Relaxed structures: Hg0.25Zn0.75Te/CdSe on GaSb(001)

Each layer is strained to the substrate's lattice, and an alloy is one quasirandom cell.

A superlattice of the two layers (Cd24Hg7Se24Te24Zn17), relaxed in r2SCAN:
96
Lattice="8.6394 0 0 0 8.6394 0 0 0 37.2626" pbc="T T T"
Hg 8.569 -0.001 0.782
Zn 4.368 4.323 0.786
Zn 8.565 4.327 0.763
Zn 4.384 8.636 0.764
Te 2.142 4.316 2.168
Te 2.264 0.005 2.266
Te 6.477 4.316 2.389
Te 6.37 0.022 2.486
Zn 6.473 6.466 3.925
Hg 2.17 2.198 3.982
Zn 6.472 2.197 3.983
Hg 2.17 6.442 3.967
Te 4.421 2.17 5.63
Te 8.542 2.163 5.612
Te 4.441 6.472 5.582
Te 8.523 6.479 5.564
Zn 4.356 4.342 7.095
Zn 8.577 4.342 7.1
Zn 4.367 8.618 7.098
Zn 8.601 8.618 7.097
Te 2.162 4.426 8.52
Te 2.167 8.541 8.545
Te 6.458 4.322 8.66
Te 6.484 8.636 8.675
Hg 2.203 2.174 10.183
Zn 6.468 2.166 10.159
Zn 2.2 6.471 10.176
Zn 6.473 6.472 10.175
Te 0.003 6.379 11.638
Te 8.529 2.258 11.742
Te 4.351 6.482 11.735
Te 4.458 2.156 11.838
Zn 4.394 4.348 13.302
Zn 8.568 4.35 13.307
Zn 4.402 8.61 13.304
Hg 8.571 8.602 13.321
Te 2.161 4.324 14.684
Te 2.278 8.633 14.805
Te 6.481 4.355 14.936
Te 6.376 8.631 15.046
Hg 2.183 2.201 16.502
Zn 6.47 2.203 16.49
Hg 2.184 6.435 16.515
Zn 6.472 6.466 16.531
Te 4.433 2.186 18.143
Te 8.54 2.167 18.097
Te 8.549 6.474 18.119
Te 4.427 6.455 18.165
Cd 4.344 0.006 19.888
Cd 8.615 0.006 19.875
Cd 4.343 4.314 19.941
Cd 8.611 4.314 19.887
Se 2.155 0.002 21.383
Se 2.143 4.315 21.405
Se 6.484 0 21.45
Se 6.493 4.315 21.474
Cd 2.154 2.152 22.939
Cd 2.154 6.483 22.933
Cd 6.48 2.151 22.983
Cd 6.48 6.483 22.978
Se 0.01 2.156 24.485
Se 4.304 2.155 24.479
Se 0.011 6.478 24.482
Se 4.303 6.476 24.476
Cd 4.312 4.317 26.007
Cd 8.638 4.318 26.008
Cd 4.312 8.635 26.006
Cd 8.638 8.636 26.007
Se 2.155 4.316 27.535
Se 6.475 4.317 27.533
Se 2.154 8.635 27.528
Se 6.476 8.636 27.526
Cd 2.148 2.152 29.053
Cd 6.48 2.152 29.059
Cd 2.148 6.48 29.054
Cd 6.48 6.48 29.06
Se -0.001 2.149 30.593
Se 4.309 2.139 30.569
Se -0.001 6.484 30.593
Se 4.309 6.494 30.571
Cd 0.01 4.317 32.112
Cd 4.299 4.316 32.061
Cd 0.01 8.636 32.137
Cd 4.299 8.636 32.124
Se 6.468 0 33.637
Se 2.18 4.317 33.633
Se 6.451 4.316 33.576
Se 2.161 0 33.693
Cd 6.443 2.182 35.13
Cd 6.442 6.454 35.119
Cd 2.194 2.182 35.204
Cd 2.195 6.455 35.196
Se 8.604 2.299 36.632
Se 8.603 6.347 36.628
Se 4.355 2.162 36.759
Se 4.358 6.478 36.758
